Relaxed structures: Fm-3m Pt(100) on I41/amd ScVO4(101)

8 cells of Pt(100) on 2 of ScVO4(101), with [01-1] along [1-1-1]; the film is strained by +2.9% and −3.0% in the plane and +0.2% along its normal. The learned potential PET-MAD placed the film on the substrate, for up to three pairs of terminations. DFT then relaxed up to 6 Å on each side of the interface, with the rest of the substrate held and the rest of the film rigid, and the same atoms of each slab alone.

The strained slab of Fm-3m Pt(100) alone (Pt48), relaxed in r2SCAN+rVV10:
48
Lattice="5.6838 0 0 -2.3916 10.8804 0 0 0 23.04" pbc="T T F"
Pt 2.452 1.539 6.678
Pt 5.294 1.539 6.678
Pt -0.279 4.259 6.678
Pt 2.564 4.259 6.678
Pt -0.166 6.979 6.678
Pt 2.676 6.979 6.678
Pt -0.054 9.699 6.678
Pt 2.788 9.699 6.678
Pt 0.973 0.178 8.594
Pt 3.815 0.178 8.594
Pt 1.086 2.898 8.594
Pt 3.928 2.898 8.594
Pt 1.198 5.619 8.594
Pt 4.04 5.619 8.594
Pt -1.532 8.339 8.594
Pt 1.31 8.339 8.594
Pt 2.45 1.538 10.543
Pt 5.292 1.538 10.543
Pt -0.28 4.258 10.543
Pt 2.562 4.258 10.543
Pt -0.167 6.978 10.543
Pt 2.674 6.978 10.543
Pt -0.055 9.698 10.543
Pt 2.787 9.698 10.543
Pt 0.972 0.177 12.499
Pt 3.814 0.177 12.499
Pt 1.085 2.897 12.499
Pt 3.926 2.897 12.499
Pt 1.197 5.617 12.499
Pt 4.039 5.617 12.499
Pt -1.532 8.338 12.499
Pt 1.31 8.338 12.499
Pt 2.449 1.535 14.462
Pt 5.291 1.535 14.462
Pt -0.28 4.255 14.462
Pt 2.562 4.255 14.462
Pt -0.168 6.975 14.462
Pt 2.674 6.975 14.462
Pt -0.055 9.695 14.462
Pt 2.787 9.695 14.462
Pt 0.973 0.176 16.378
Pt 3.814 0.176 16.378
Pt 1.085 2.896 16.378
Pt 3.927 2.896 16.378
Pt 1.198 5.616 16.378
Pt 4.04 5.616 16.378
Pt -1.532 8.336 16.378
Pt 1.31 8.336 16.378
